Relaxed structures from a DFT study of these cases:
- RuO4 adsorbed on a full inhibitor layer of hexafluoroacetylacetone (enol) (bound by Hhfac → C5HO2F6* + ½ H2; 2.7 per nm²) on bare Cu(111)
- the reaction RuO4 → RuO3* + O* at a full inhibitor layer of hexafluoroacetylacetone (enol) (bound by Hhfac → C5HO2F6* + ½ H2; 2.7 per nm²) on bare Cu(111)
- RuO4 adsorbed on a full inhibitor layer of hexafluoroacetylacetone (enol) (bound by Hhfac → C5HO2F6* + ½ H2; 2.7 per nm²), less one molecule per cell, on bare Cu(111)
- the reaction RuO4 → RuO3* + O* at a full inhibitor layer of hexafluoroacetylacetone (enol) (bound by Hhfac → C5HO2F6* + ½ H2; 2.7 per nm²), less one molecule per cell, on bare Cu(111)

They can include metastable forms and reference structures, such as a clean host or a free molecule. Learned potentials proposed many of the starting structures, and made any amorphous part.

A slab (C20Cu108F24H4O12Ru), relaxed in r2SCAN+rVV10 with the first 54 atoms held:
169
Lattice="13.0813 0 0 -6.5407 11.3288 0 0 0 27.5" pbc="T T F"
Cu 2.907 0 6
Cu 7.267 0 6
Cu 11.628 0 6
Cu 0.727 1.259 6
Cu 5.087 1.259 6
Cu 9.448 1.259 6
Cu -1.454 2.518 6
Cu 2.907 2.518 6
Cu 7.267 2.518 6
Cu 0.727 3.776 6
Cu 5.087 3.776 6
Cu 9.448 3.776 6
Cu -1.454 5.035 6
Cu 2.907 5.035 6
Cu 7.267 5.035 6
Cu -3.634 6.294 6
Cu 0.727 6.294 6
Cu 5.087 6.294 6
Cu -1.454 7.553 6
Cu 2.907 7.553 6
Cu 7.267 7.553 6
Cu -3.634 8.811 6
Cu 0.727 8.811 6
Cu 5.087 8.811 6
Cu -5.814 10.07 6
Cu -1.453 10.07 6
Cu 2.907 10.07 6
Cu 1.454 0 8.055
Cu 5.814 0 8.055
Cu 10.174 0 8.055
Cu -0.727 1.259 8.055
Cu 3.634 1.259 8.055
Cu 7.994 1.259 8.055
Cu 1.454 2.518 8.055
Cu 5.814 2.518 8.055
Cu 10.174 2.518 8.055
Cu -0.727 3.776 8.055
Cu 3.634 3.776 8.055
Cu 7.994 3.776 8.055
Cu -2.907 5.035 8.055
Cu 1.454 5.035 8.055
Cu 5.814 5.035 8.055
Cu -0.727 6.294 8.055
Cu 3.634 6.294 8.055
Cu 7.994 6.294 8.055
Cu -2.907 7.553 8.055
Cu 1.454 7.553 8.055
Cu 5.814 7.553 8.055
Cu -5.087 8.811 8.055
Cu -0.727 8.811 8.055
Cu 3.634 8.811 8.055
Cu -2.907 10.07 8.055
Cu 1.454 10.07 8.055
Cu 5.814 10.07 8.055
Cu 6.516 1.246 10.087
Cu 10.872 1.237 10.107
Cu 2.183 1.257 10.117
Cu -0.004 2.509 10.072
Cu 4.34 2.498 10.117
Cu 8.731 2.492 10.116
Cu 2.188 3.761 10.149
Cu 6.543 3.772 10.082
Cu 10.89 3.78 10.11
Cu -0.019 5.022 10.125
Cu 4.329 5.018 10.096
Cu 8.721 5.019 10.11
Cu -2.186 6.272 10.127
Cu 2.178 6.265 10.105
Cu 6.548 6.28 10.114
Cu -0.009 7.532 10.11
Cu 4.35 7.545 10.104
Cu 8.704 7.517 10.076
Cu -2.17 8.8 10.075
Cu 2.17 8.797 10.099
Cu 6.527 8.797 10.112
Cu -0.015 10.047 10.119
Cu -4.381 10.073 10.059
Cu 4.356 10.053 10.092
Cu -2.185 11.319 10.11
Cu 2.187 11.32 10.106
Cu 6.533 11.316 10.118
Cu -3.655 8.804 11.956
Cu 7.258 0.004 12.088
Cu 11.622 0.014 12.112
Cu 0.694 1.247 12.113
Cu 7.257 2.504 12.075
Cu 11.616 2.482 12.073
Cu 9.465 3.72 12.13
Cu 0.714 3.767 12.107
Cu 5.114 3.799 12.078
Cu 0.706 6.245 12.109
Cu 5.088 6.275 12.096
Cu 9.425 6.263 12.145
Cu 2.935 7.522 12.103
Cu 0.703 8.842 12.139
Cu 5.052 8.78 12.141
Cu 2.864 10.078 12.11
Cu -3.664 11.32 12.112
Cu 9.431 1.241 12.245
Cu 5.14 1.272 12.161
Cu 2.932 2.504 12.206
Cu -1.445 4.979 12.213
Cu 2.92 5.028 12.234
Cu 7.234 5.012 12.158
Cu -1.422 7.542 12.156
Cu 7.203 7.507 12.183
Cu -1.418 10.088 12.196
Cu 7.214 10.104 12.162
O -2.854 7.493 13.493
O 7.865 8.828 13.488
O -2.867 10.203 13.539
O 1.471 7.547 13.666
O 1.421 2.29 13.836
O 8.747 4.78 13.76
O 4.222 9.899 13.764
O 4.195 1.899 13.927
O -1.306 4.82 14.208
O 9.307 1.16 14.275
O 3.086 5.091 14.273
Ru -3.668 8.823 14.617
C 3.909 1.349 15.023
C 1.497 1.691 14.959
C 8.847 4.987 15.017
C 1.43 7.516 14.959
F 4.777 7.62 14.961
F 0.686 9.749 14.957
C 4.106 9.881 15.041
F 12.989 0.011 15.072
F 6.207 0.813 15.088
F -0.865 2.026 15.144
F 6.515 4.608 15.143
F -0.779 8.2 15.345
C 9.392 0.664 15.412
C -1.779 4.832 15.36
C 2.889 5.565 15.402
F 7.238 6.627 15.432
C 0.155 1.253 15.545
C 2.64 1.251 15.601
C 0.501 8.562 15.562
C 7.512 5.33 15.677
C 4.818 8.717 15.743
C 5.09 0.769 15.821
C 9.977 4.984 15.801
C 2.086 6.659 15.794
C 3.457 10.794 15.838
F 6.101 8.991 15.983
F 8.035 2.492 16.126
F 0.422 4.24 16.053
F 4.22 3.764 16.201
F -1.668 10.828 16.19
O -3.74 8.794 16.274
C -0.751 4.699 16.507
H 2.544 0.754 16.558
C 8.802 1.499 16.571
C 3.616 4.88 16.583
F 0.144 1.196 16.875
F 5.295 1.475 16.94
H 9.829 5.075 16.868
H 1.975 6.822 16.856
F 4.246 8.42 16.917
F 0.669 8.736 16.871
H 3.428 10.589 16.899
F 7.503 5.152 16.997
F 4.547 5.699 17.1
F -0.535 5.897 17.085
F 9.801 2.038 17.296
F 8.069 0.739 17.398
F -1.171 3.867 17.466
F 2.758 4.576 17.573

A slab (C20Cu108F24H4O12Ru), relaxed in r2SCAN+rVV10 with the first 54 atoms held:
169
Lattice="13.0813 0 0 -6.5407 11.3288 0 0 0 27.5" pbc="T T F"
Cu 2.907 0 6
Cu 7.267 0 6
Cu 11.628 0 6
Cu 0.727 1.259 6
Cu 5.087 1.259 6
Cu 9.448 1.259 6
Cu -1.454 2.518 6
Cu 2.907 2.518 6
Cu 7.267 2.518 6
Cu 0.727 3.776 6
Cu 5.087 3.776 6
Cu 9.448 3.776 6
Cu -1.454 5.035 6
Cu 2.907 5.035 6
Cu 7.267 5.035 6
Cu -3.634 6.294 6
Cu 0.727 6.294 6
Cu 5.087 6.294 6
Cu -1.454 7.553 6
Cu 2.907 7.553 6
Cu 7.267 7.553 6
Cu -3.634 8.811 6
Cu 0.727 8.811 6
Cu 5.087 8.811 6
Cu -5.814 10.07 6
Cu -1.453 10.07 6
Cu 2.907 10.07 6
Cu 1.454 0 8.055
Cu 5.814 0 8.055
Cu 10.174 0 8.055
Cu -0.727 1.259 8.055
Cu 3.634 1.259 8.055
Cu 7.994 1.259 8.055
Cu 1.454 2.518 8.055
Cu 5.814 2.518 8.055
Cu 10.174 2.518 8.055
Cu -0.727 3.776 8.055
Cu 3.634 3.776 8.055
Cu 7.994 3.776 8.055
Cu -2.907 5.035 8.055
Cu 1.454 5.035 8.055
Cu 5.814 5.035 8.055
Cu -0.727 6.294 8.055
Cu 3.634 6.294 8.055
Cu 7.994 6.294 8.055
Cu -2.907 7.553 8.055
Cu 1.454 7.553 8.055
Cu 5.814 7.553 8.055
Cu -5.087 8.811 8.055
Cu -0.727 8.811 8.055
Cu 3.634 8.811 8.055
Cu -2.907 10.07 8.055
Cu 1.454 10.07 8.055
Cu 5.814 10.07 8.055
Cu 6.509 1.246 10.089
Cu 10.875 1.238 10.115
Cu 2.171 1.254 10.133
Cu 0.002 2.497 10.092
Cu 4.343 2.496 10.104
Cu 8.727 2.493 10.115
Cu 2.191 3.765 10.137
Cu 6.539 3.773 10.081
Cu 10.892 3.775 10.109
Cu -0.024 5.026 10.114
Cu 4.326 5.019 10.098
Cu 8.719 5.017 10.11
Cu -2.186 6.271 10.125
Cu 2.178 6.268 10.107
Cu 6.546 6.276 10.113
Cu -0.008 7.532 10.111
Cu 4.351 7.547 10.101
Cu 8.704 7.516 10.071
Cu -2.165 8.796 10.07
Cu 2.173 8.799 10.094
Cu 6.531 8.801 10.104
Cu -0.014 10.049 10.114
Cu -4.379 10.076 10.062
Cu 4.362 10.06 10.088
Cu -2.192 11.319 10.113
Cu 2.185 11.325 10.102
Cu 6.538 11.328 10.143
Cu -3.641 8.795 11.948
Cu 7.253 0.009 12.083
Cu 11.629 0.022 12.128
Cu 7.244 2.499 12.073
Cu 11.624 2.488 12.081
Cu 9.466 3.721 12.125
Cu 0.733 3.765 12.089
Cu 5.103 3.792 12.079
Cu 0.706 6.243 12.109
Cu 5.082 6.27 12.094
Cu 9.426 6.256 12.138
Cu 2.939 7.526 12.101
Cu 0.703 8.845 12.126
Cu 5.056 8.779 12.123
Cu 2.865 10.082 12.095
Cu -3.664 11.323 12.13
Cu 9.427 1.247 12.243
Cu 0.72 1.267 12.219
Cu 5.12 1.283 12.167
Cu 2.896 2.532 12.17
Cu -1.437 4.975 12.207
Cu 7.227 5.01 12.16
Cu -1.421 7.53 12.16
Cu 7.202 7.497 12.171
Cu -1.414 10.082 12.184
Cu 7.226 10.098 12.153
Cu 2.911 5.026 12.251
O -2.845 7.43 13.509
O 7.89 8.804 13.46
O -2.854 10.14 13.518
O 1.487 7.626 13.655
O 4.32 10.029 13.713
O 8.642 4.687 13.763
O 3.832 1.725 13.852
O 0.815 1.637 14.191
O -1.438 4.723 14.194
O 9.312 1.205 14.281
O 3.023 5.179 14.288
Ru -3.655 8.774 14.61
F 6.047 0.913 14.885
C 1.454 7.643 14.948
F 4.783 7.696 14.886
F 0.794 9.905 14.928
C 3.696 1.212 15.006
C 8.733 4.905 15.018
C 4.207 9.977 14.997
F 6.399 4.517 15.144
F -0.739 8.403 15.222
C 1.241 1.355 15.332
C -1.893 4.818 15.349
C 9.401 0.69 15.406
C 2.839 5.658 15.418
F 7.121 6.538 15.441
C 0.538 8.718 15.513
C 4.952 8.807 15.637
C 4.998 0.793 15.714
C 2.54 1.045 15.748
C 7.396 5.239 15.679
F 6.261 9.058 15.692
C 9.865 4.939 15.799
C 2.095 6.796 15.803
C 3.53 10.843 15.813
F -0.976 1.847 16.026
F 0.329 4.362 16.048
F 7.934 2.425 16.118
F -1.599 10.852 16.139
F 3.98 3.744 16.228
O -3.726 8.73 16.267
C 0.181 1.329 16.455
C -0.838 4.86 16.474
C 8.701 1.435 16.566
C 3.517 4.93 16.598
H 2.662 0.71 16.771
F 5.235 1.554 16.788
F 0.644 8.876 16.829
F 13.025 0.068 16.857
H 9.72 5.066 16.863
F -0.628 6.136 16.857
H 1.988 6.977 16.862
F 4.53 8.536 16.875
H 3.516 10.619 16.87
F 7.393 5.054 16.997
F 4.547 5.663 17.058
F 7.931 0.593 17.273
F 9.609 1.957 17.409
F 0.583 2.015 17.531
F -1.218 4.184 17.561
F 2.667 4.749 17.621

A slab (C20Cu108F24H4O12Ru), relaxed in r2SCAN+rVV10 with the first 54 atoms held:
169
Lattice="13.0813 0 0 -6.5407 11.3288 0 0 0 27.5" pbc="T T F"
Cu 2.907 0 6
Cu 7.267 0 6
Cu 11.628 0 6
Cu 0.727 1.259 6
Cu 5.087 1.259 6
Cu 9.448 1.259 6
Cu -1.454 2.518 6
Cu 2.907 2.518 6
Cu 7.267 2.518 6
Cu 0.727 3.776 6
Cu 5.087 3.776 6
Cu 9.448 3.776 6
Cu -1.454 5.035 6
Cu 2.907 5.035 6
Cu 7.267 5.035 6
Cu -3.634 6.294 6
Cu 0.727 6.294 6
Cu 5.087 6.294 6
Cu -1.454 7.553 6
Cu 2.907 7.553 6
Cu 7.267 7.553 6
Cu -3.634 8.811 6
Cu 0.727 8.811 6
Cu 5.087 8.811 6
Cu -5.814 10.07 6
Cu -1.453 10.07 6
Cu 2.907 10.07 6
Cu 1.454 0 8.055
Cu 5.814 0 8.055
Cu 10.174 0 8.055
Cu -0.727 1.259 8.055
Cu 3.634 1.259 8.055
Cu 7.994 1.259 8.055
Cu 1.454 2.518 8.055
Cu 5.814 2.518 8.055
Cu 10.174 2.518 8.055
Cu -0.727 3.776 8.055
Cu 3.634 3.776 8.055
Cu 7.994 3.776 8.055
Cu -2.907 5.035 8.055
Cu 1.454 5.035 8.055
Cu 5.814 5.035 8.055
Cu -0.727 6.294 8.055
Cu 3.634 6.294 8.055
Cu 7.994 6.294 8.055
Cu -2.907 7.553 8.055
Cu 1.454 7.553 8.055
Cu 5.814 7.553 8.055
Cu -5.087 8.811 8.055
Cu -0.727 8.811 8.055
Cu 3.634 8.811 8.055
Cu -2.907 10.07 8.055
Cu 1.454 10.07 8.055
Cu 5.814 10.07 8.055
Cu 10.874 1.238 10.11
Cu 2.172 1.257 10.12
Cu 6.526 1.26 10.101
Cu 0.008 2.496 10.105
Cu 4.332 2.496 10.115
Cu 8.731 2.498 10.141
Cu 6.53 3.752 10.071
Cu 10.882 3.781 10.123
Cu -0.017 5.012 10.148
Cu 4.324 5.025 10.111
Cu 8.713 5.004 10.091
Cu -2.174 6.272 10.086
Cu 2.179 6.271 10.111
Cu 6.538 6.266 10.079
Cu 0.005 7.538 10.087
Cu 4.349 7.549 10.1
Cu 8.712 7.538 10.057
Cu -2.189 8.812 10.112
Cu 2.182 8.805 10.083
Cu 6.529 8.816 10.098
Cu -4.369 10.049 10.089
Cu -0.033 10.051 10.124
Cu 4.358 10.054 10.09
Cu -2.17 11.321 10.091
Cu 2.182 11.326 10.112
Cu 6.532 11.326 10.113
Cu 2.183 3.774 10.159
Cu -3.597 11.316 12.041
Cu 7.257 0.017 12.096
Cu 7.246 2.501 12.111
Cu 11.619 2.484 12.065
Cu 5.092 3.82 12.073
Cu 7.219 5.045 12.088
Cu 0.721 6.25 12.117
Cu 9.383 6.239 12.054
Cu 5.09 6.295 12.111
Cu 2.954 7.548 12.101
Cu 7.216 7.528 12.083
Cu -1.368 7.552 12.108
Cu -3.698 8.733 12.141
Cu 0.704 8.868 12.086
Cu 7.242 10.017 12.142
Cu 2.872 10.087 12.1
Cu 5.062 11.327 12.108
Cu 0.693 1.197 12.184
Cu 5.136 1.281 12.174
Cu 2.953 2.531 12.188
Cu 0.688 3.783 12.16
Cu 9.482 3.765 12.184
Cu -1.442 5.018 12.233
Cu 5.08 8.775 12.152
Cu 9.443 1.254 12.262
Cu 2.927 5.07 12.288
Cu -1.452 10.094 12.259
O -2.818 7.383 13.233
O 1.511 7.736 13.619
O 1.506 2.657 13.719
O 8.113 4.093 13.733
O -2.742 10.716 13.725
O 4.332 10.044 13.769
O -5.695 11.085 13.812
O 4.25 2.073 13.918
O -2.205 4.639 14.114
O 9.353 1.317 14.286
Ru -4.352 9.91 14.28
O 2.914 5.24 14.437
F 1.412 10.252 14.747
F -0.833 2.1 14.816
C 8.058 4.734 14.847
C 1.525 2.211 14.924
C 1.605 7.922 14.893
F 5.998 8.402 14.9
C 3.882 1.574 15.014
C -2.669 5.343 15.04
F -0.412 9.124 15.027
C 4.513 10.24 15.023
F 5.994 3.667 15.094
F 5.953 5.826 15.05
F 6.068 0.672 15.201
F -0.495 6.242 15.269
C 9.701 0.955 15.425
O -4.355 8.715 15.424
C 0.88 9.173 15.369
C 6.666 4.755 15.474
C 9.08 5.39 15.482
C 2.797 5.849 15.512
C 2.6 1.664 15.581
C 0.195 2.349 15.652
C 2.238 7.119 15.793
C 5.413 9.242 15.758
C 3.977 11.216 15.825
C 4.953 0.906 15.894
C -1.673 6.137 15.898
F 0.051 3.606 16.088
F -2.105 7.359 16.199
F 8.044 2.412 16.307
H 8.857 5.95 16.38
F -2.021 11.079 16.419
F 6.366 9.876 16.456
H 2.452 1.277 16.579
C 9.211 1.837 16.592
F 3.928 4.028 16.583
F 4.712 8.506 16.637
F 0.083 1.529 16.7
F 0.965 9.38 16.681
F 10.114 2.807 16.838
F 6.703 4.809 16.805
C 3.24 5.135 16.815
H 2.227 7.43 16.827
F 5.268 1.705 16.928
H 4.218 11.158 16.877
F -1.466 5.495 17.063
F 2.152 4.806 17.54
F 3.996 5.944 17.574
F 9.053 1.141 17.726

A slab (C20Cu108F24H4O12Ru), relaxed in r2SCAN+rVV10 with the first 54 atoms held:
169
Lattice="13.0813 0 0 -6.5407 11.3288 0 0 0 27.5" pbc="T T F"
Cu 2.907 0 6
Cu 7.267 0 6
Cu 11.628 0 6
Cu 0.727 1.259 6
Cu 5.087 1.259 6
Cu 9.448 1.259 6
Cu -1.454 2.518 6
Cu 2.907 2.518 6
Cu 7.267 2.518 6
Cu 0.727 3.776 6
Cu 5.087 3.776 6
Cu 9.448 3.776 6
Cu -1.454 5.035 6
Cu 2.907 5.035 6
Cu 7.267 5.035 6
Cu -3.634 6.294 6
Cu 0.727 6.294 6
Cu 5.087 6.294 6
Cu -1.454 7.553 6
Cu 2.907 7.553 6
Cu 7.267 7.553 6
Cu -3.634 8.811 6
Cu 0.727 8.811 6
Cu 5.087 8.811 6
Cu -5.814 10.07 6
Cu -1.453 10.07 6
Cu 2.907 10.07 6
Cu 1.454 0 8.055
Cu 5.814 0 8.055
Cu 10.174 0 8.055
Cu -0.727 1.259 8.055
Cu 3.634 1.259 8.055
Cu 7.994 1.259 8.055
Cu 1.454 2.518 8.055
Cu 5.814 2.518 8.055
Cu 10.174 2.518 8.055
Cu -0.727 3.776 8.055
Cu 3.634 3.776 8.055
Cu 7.994 3.776 8.055
Cu -2.907 5.035 8.055
Cu 1.454 5.035 8.055
Cu 5.814 5.035 8.055
Cu -0.727 6.294 8.055
Cu 3.634 6.294 8.055
Cu 7.994 6.294 8.055
Cu -2.907 7.553 8.055
Cu 1.454 7.553 8.055
Cu 5.814 7.553 8.055
Cu -5.087 8.811 8.055
Cu -0.727 8.811 8.055
Cu 3.634 8.811 8.055
Cu -2.907 10.07 8.055
Cu 1.454 10.07 8.055
Cu 5.814 10.07 8.055
Cu 10.879 1.236 10.103
Cu 2.169 1.262 10.112
Cu 6.527 1.256 10.08
Cu 0.008 2.496 10.107
Cu 4.333 2.502 10.114
Cu 8.739 2.504 10.131
Cu 6.522 3.765 10.092
Cu 10.88 3.775 10.104
Cu -0.015 5.012 10.142
Cu 4.324 5.02 10.124
Cu 8.701 5.002 10.114
Cu -2.183 6.27 10.081
Cu 2.179 6.273 10.114
Cu 6.541 6.257 10.094
Cu 0.004 7.536 10.086
Cu 4.351 7.545 10.102
Cu 8.714 7.54 10.065
Cu -2.19 8.814 10.114
Cu 2.182 8.802 10.086
Cu 6.531 8.817 10.1
Cu -4.366 10.05 10.092
Cu -0.031 10.047 10.122
Cu 4.356 10.053 10.086
Cu -2.167 11.323 10.08
Cu 2.183 11.324 10.104
Cu 6.534 11.322 10.113
Cu 2.18 3.78 10.153
Cu 2.954 0.011 12.027
Cu 7.26 0.014 12.086
Cu 11.607 -0.001 12.1
Cu 5.147 1.288 12.144
Cu 7.267 2.503 12.072
Cu 11.624 2.478 12.059
Cu 5.09 3.817 12.111
Cu 0.714 6.24 12.12
Cu 9.372 6.239 12.068
Cu 5.082 6.295 12.118
Cu -1.376 7.545 12.095
Cu 7.215 7.526 12.071
Cu 2.941 7.552 12.115
Cu 5.08 8.772 12.141
Cu 0.703 8.866 12.091
Cu 2.863 10.08 12.102
Cu 0.693 1.202 12.192
Cu 9.44 1.258 12.225
Cu 2.936 2.54 12.175
Cu 0.69 3.767 12.163
Cu 9.431 3.758 12.2
Cu -1.448 4.999 12.174
Cu 7.226 5.026 12.182
Cu -3.697 8.749 12.173
Cu 7.26 10.019 12.153
Cu -1.451 10.101 12.247
Cu 2.916 5.076 12.293
O -2.815 7.389 13.228
O 1.386 7.683 13.638
O 4.358 10.084 13.719
O -2.675 10.86 13.712
O 1.573 2.671 13.778
O -5.652 11.119 13.797
O 4.409 2.288 13.875
O -2.539 4.438 13.921
O 7.658 4.582 14.085
O 9.384 1.287 14.226
Ru -4.261 10.01 14.293
O 2.875 5.252 14.457
F 6.12 8.492 14.777
C 1.394 7.832 14.923
F -0.501 9.252 14.882
F 1.461 10.163 14.931
F 6.295 0.86 15.024
C 4.089 1.729 14.966
C 1.679 2.185 14.957
F -0.692 2.28 15.008
C -2.684 5.149 14.963
F -0.306 5.202 14.989
C 4.568 10.267 14.975
C 7.956 5.232 15.122
F 5.666 5.802 15.276
C 9.756 0.969 15.368
C 0.73 9.12 15.392
C 2.673 5.811 15.544
O -4.181 8.848 15.471
C 2.823 1.706 15.557
C 9.226 5.545 15.588
C -1.396 5.605 15.665
C 5.386 9.178 15.67
C 5.23 1.12 15.792
C 0.394 2.116 15.783
F -1.339 6.939 15.776
C 1.97 7.006 15.838
C 4.067 11.257 15.778
C 6.775 5.632 16.017
F 8.269 2.659 16.114
F 4.557 8.304 16.267
F 0.281 0.948 16.428
F -1.679 11.317 16.406
H 2.734 1.271 16.544
C 9.215 1.829 16.526
H 9.31 6.138 16.488
F 3.93 4.062 16.59
F 6.205 9.659 16.604
F 5.616 1.981 16.746
F 0.381 3.078 16.713
F 6.999 6.757 16.705
F 0.652 9.231 16.715
C 3.216 5.148 16.837
H 4.321 11.216 16.829
F 6.536 4.658 16.906
F -1.328 5.103 16.904
H 1.899 7.29 16.878
F 10.213 2.558 17.068
F 8.705 1.058 17.5
F 3.981 6.006 17.535
F 2.188 4.807 17.636

A slab (C20Cu108F24H4O8), relaxed in r2SCAN+rVV10 with the first 54 atoms held:
164
Lattice="13.0813 0 0 -6.5407 11.3288 0 0 0 25" pbc="T T F"
Cu 2.907 0 6
Cu 7.267 0 6
Cu 11.628 0 6
Cu 0.727 1.259 6
Cu 5.087 1.259 6
Cu 9.448 1.259 6
Cu -1.454 2.518 6
Cu 2.907 2.518 6
Cu 7.267 2.518 6
Cu 0.727 3.776 6
Cu 5.087 3.776 6
Cu 9.448 3.776 6
Cu -1.454 5.035 6
Cu 2.907 5.035 6
Cu 7.267 5.035 6
Cu -3.634 6.294 6
Cu 0.727 6.294 6
Cu 5.087 6.294 6
Cu -1.454 7.553 6
Cu 2.907 7.553 6
Cu 7.267 7.553 6
Cu -3.634 8.811 6
Cu 0.727 8.811 6
Cu 5.087 8.811 6
Cu -5.814 10.07 6
Cu -1.453 10.07 6
Cu 2.907 10.07 6
Cu 1.454 0 8.056
Cu 5.814 0 8.056
Cu 10.174 0 8.056
Cu -0.727 1.259 8.056
Cu 3.634 1.259 8.056
Cu 7.994 1.259 8.056
Cu 1.454 2.518 8.056
Cu 5.814 2.518 8.056
Cu 10.174 2.518 8.056
Cu -0.727 3.776 8.056
Cu 3.634 3.776 8.056
Cu 7.994 3.776 8.056
Cu -2.907 5.035 8.056
Cu 1.454 5.035 8.056
Cu 5.814 5.035 8.056
Cu -0.727 6.294 8.056
Cu 3.634 6.294 8.056
Cu 7.994 6.294 8.056
Cu -2.907 7.553 8.056
Cu 1.454 7.553 8.056
Cu 5.814 7.553 8.056
Cu -5.087 8.811 8.056
Cu -0.727 8.811 8.056
Cu 3.634 8.811 8.056
Cu -2.907 10.07 8.056
Cu 1.454 10.07 8.056
Cu 5.814 10.07 8.056
Cu 13.077 0 10.125
Cu 2.162 1.245 10.129
Cu 6.514 1.248 10.088
Cu 10.876 1.235 10.118
Cu 0.002 2.49 10.102
Cu 4.346 2.499 10.098
Cu 8.726 2.498 10.119
Cu 2.188 3.77 10.125
Cu 6.545 3.778 10.087
Cu 10.895 3.776 10.114
Cu -0.024 5.026 10.116
Cu 4.336 5.027 10.101
Cu 8.719 5.022 10.104
Cu -2.191 6.261 10.126
Cu 2.173 6.27 10.107
Cu 6.549 6.273 10.091
Cu -0.003 7.536 10.09
Cu 4.35 7.548 10.099
Cu 8.724 7.53 10.09
Cu -2.189 8.798 10.072
Cu 2.17 8.798 10.1
Cu 6.53 8.803 10.081
Cu -0.008 10.045 10.093
Cu -4.357 10.067 10.092
Cu 4.354 10.057 10.087
Cu -2.197 11.327 10.099
Cu 2.177 11.327 10.105
Cu 11.643 0.004 12.116
Cu 5.106 1.242 12.15
Cu 2.89 2.544 12.13
Cu 7.231 2.5 12.087
Cu 11.616 2.504 12.086
Cu 9.445 3.735 12.127
Cu 0.72 3.762 12.088
Cu 5.104 3.769 12.086
Cu 0.691 6.258 12.11
Cu 5.115 6.284 12.094
Cu 2.967 7.532 12.095
Cu -1.488 7.561 12.097
Cu 7.267 7.551 12.102
Cu -3.641 8.794 12.126
Cu 0.676 8.833 12.131
Cu 5.127 8.781 12.127
Cu -5.794 10.034 12.1
Cu -1.472 10.041 12.1
Cu 2.851 10.074 12.093
Cu -3.651 11.251 12.148
Cu 0.684 11.318 12.089
Cu 0.718 1.244 12.232
Cu 9.423 1.254 12.228
Cu -1.464 5.033 12.233
Cu 2.916 5.025 12.222
Cu 7.234 5.022 12.152
Cu -3.646 6.33 12.152
O 1.552 7.562 13.649
O 3.527 1.245 13.722
O 4.239 10.04 13.674
O 8.798 5.011 13.752
O 9.197 1.143 14.243
O 0.558 1.383 14.246
O -1.321 4.836 14.244
O 3.138 5.132 14.236
C 1.552 7.57 14.941
C 3.476 1.139 14.999
F 5.846 1.221 14.972
F 6.494 5.174 14.986
C 8.864 5.176 15.02
F 4.992 7.809 14.984
F 0.85 9.822 14.953
C 4.257 10.051 14.964
F -0.662 8.29 15.198
F 6.481 9.366 15.219
C 9.346 0.676 15.384
C 1.041 1.365 15.395
C -1.784 4.924 15.398
C 3.003 5.617 15.371
C 0.605 8.619 15.514
C 5.22 9.017 15.539
C 4.797 0.748 15.662
C 7.554 5.594 15.69
F 7.503 6.939 15.738
F -1.652 10.732 15.668
C 2.375 1.246 15.815
C 9.973 5.097 15.83
C 2.255 6.746 15.778
C 3.563 10.886 15.8
F -1.129 1.966 16.14
F 7.969 2.491 16.077
F 4.408 3.826 16.073
F 0.397 4.342 16.126
C 0.014 1.401 16.546
C 8.628 1.426 16.528
C -0.743 4.909 16.535
C 3.723 4.876 16.521
H 2.181 6.931 16.841
F 0.689 8.76 16.834
H 2.55 1.203 16.88
F 4.897 1.168 16.922
F 7.438 5.139 16.939
H 9.812 5.196 16.894
F -0.459 6.17 16.922
F 5.14 8.881 16.861
H 3.651 10.717 16.864
F 12.812 0.149 16.956
F 7.75 0.61 17.139
F 4.577 5.703 17.148
F 2.845 4.437 17.44
F 9.501 1.843 17.462
F 0.464 2.062 17.617
F -1.179 4.266 17.623
